Relaxed crystal structures

Mn2PtBe3 (P63/mmc), relaxed in PBE:
{"group": "P6_3/mmc", "cell": {"a": 4.593, "c": 7.266}, "sites": [["Mn", "4f", "1/3", "2/3", 0.0623], ["Be", "6h", 0.8243, 0.6486, 0.25], ["Pt", "2a", 0, 0, 0]]}
